Relaxed crystal structures

CsMn2SbO (I4mm), relaxed in r2SCAN+rVV10:
{"group": "I4mm", "cell": {"a": 3.966, "c": 14.788}, "sites": [["Cs", "2a", 0, 0, 0.065], ["Mn", "4b", 0, 0.5, 0.2789], ["Sb", "2a", 0, 0, 0.3997], ["O", "2a", 0, 0, 0.7247]]}

LiMnSb (P4222), relaxed in r2SCAN+rVV10:
{"group": "P4_222", "cell": {"a": 6.427, "c": 6.389}, "sites": [["Mn", "2a", 0, 0, 0], ["Mn", "2c", 0, 0.5, 0], ["Li", "2b", 0.5, 0.5, 0], ["Li", "2d", 0, 0.5, 0.5], ["Sb", "4n", 0.2458, 0.2458, 0.25]]}

Cs2Mn4Sb3H (Amm2), relaxed in r2SCAN+rVV10:
{"group": "Amm2", "cell": {"a": 6.034, "b": 6.048, "c": 16.151}, "sites": [["Cs", "2a", 0, 0, 0.5112], ["Cs", "2b", 0.5, 0, 0.0127], ["Mn", "8f", 0.2441, 0.2442, 0.2654], ["Sb", "2b", 0.5, 0, 0.3671], ["Sb", "2a", 0, 0, 0.8683], ["Sb", "2b", 0.5, 0, 0.6612], ["H", "2a", 0, 0, 0.2338]]}

CsMn3ZnSb3 (Pma2), relaxed in r2SCAN:
{"group": "Pma2", "cell": {"a": 6.325, "b": 6.292, "c": 11.436}, "sites": [["Cs", "2c", 0.25, 0.2544, 0], ["Mn", "2a", 0, 0, 0.6496], ["Mn", "2b", 0, 0.5, 0.6553], ["Mn", "2a", 0, 0, 0.3594], ["Zn", "2b", 0, 0.5, 0.3385], ["Sb", "2c", 0.25, 0.2596, 0.5021], ["Sb", "2c", 0.25, 0.7549, 0.788], ["Sb", "2c", 0.25, 0.7581, 0.2172]]}

LiMn4Sb3 (I-4m2), relaxed in r2SCAN+rVV10:
{"group": "I-4m2", "cell": {"a": 4.42, "c": 20.115}, "sites": [["Li", "2c", 0, 0.5, 0.25], ["Mn", "4f", 0, 0.5, 0.0857], ["Mn", "4f", 0, 0.5, 0.9142], ["Sb", "2a", 0, 0, 0], ["Sb", "4e", 0, 0, 0.337]]}

CsLi3Mn4Sb4 (I4mm), relaxed in r2SCAN+rVV10:
{"group": "I4mm", "cell": {"a": 4.492, "c": 29.025}, "sites": [["Cs", "2a", 0, 0, 0], ["Li", "4b", 0, 0.5, 0.2614], ["Li", "2a", 0, 0, 0.6987], ["Mn", "4b", 0, 0.5, 0.1359], ["Mn", "4b", 0, 0.5, 0.3696], ["Sb", "2a", 0, 0, 0.5839], ["Sb", "2a", 0, 0, 0.1957], ["Sb", "2a", 0, 0, 0.8123], ["Sb", "2a", 0, 0, 0.4228]]}

CsLiMn2Sb2 (I4mm), relaxed in r2SCAN+rVV10:
{"group": "I4mm", "cell": {"a": 4.353, "c": 17.621}, "sites": [["Cs", "2a", 0, 0, 0.0322], ["Li", "2a", 0, 0, 0.8464], ["Mn", "4b", 0, 0.5, 0.2487], ["Sb", "2a", 0, 0, 0.3502], ["Sb", "2a", 0, 0, 0.6576]]}

CsMn2CuSb2 (I4mm), relaxed in r2SCAN+rVV10:
{"group": "I4mm", "cell": {"a": 4.189, "c": 17.841}, "sites": [["Cs", "2a", 0, 0, 0.0322], ["Cu", "2a", 0, 0, 0.8448], ["Mn", "4b", 0, 0.5, 0.2616], ["Sb", "2a", 0, 0, 0.3684], ["Sb", "2a", 0, 0, 0.6661]]}

Cs2MgMn4Sb4 (Amm2), relaxed in r2SCAN:
{"group": "Amm2", "cell": {"a": 6.343, "b": 6.206, "c": 17.437}, "sites": [["Cs", "2a", 0, 0, 0.5405], ["Cs", "2b", 0.5, 0, -0.006], ["Mg", "2a", 0, 0, 0.3372], ["Mn", "8f", 0.2692, 0.2654, 0.2468], ["Sb", "2b", 0.5, 0, 0.3469], ["Sb", "2a", 0, 0, 0.8464], ["Sb", "2b", 0.5, 0, 0.6463], ["Sb", "2a", 0, 0, 0.1648]]}

CsLiMn2Sb2 (I4mm), relaxed in HSE06:
{"group": "I4mm", "cell": {"a": 4.469, "c": 17.988}, "sites": [["Cs", "2a", 0, 0, 0.0322], ["Li", "2a", 0, 0, 0.8398], ["Mn", "4b", 0, 0.5, 0.242], ["Sb", "2a", 0, 0, 0.343], ["Sb", "2a", 0, 0, 0.6527]]}
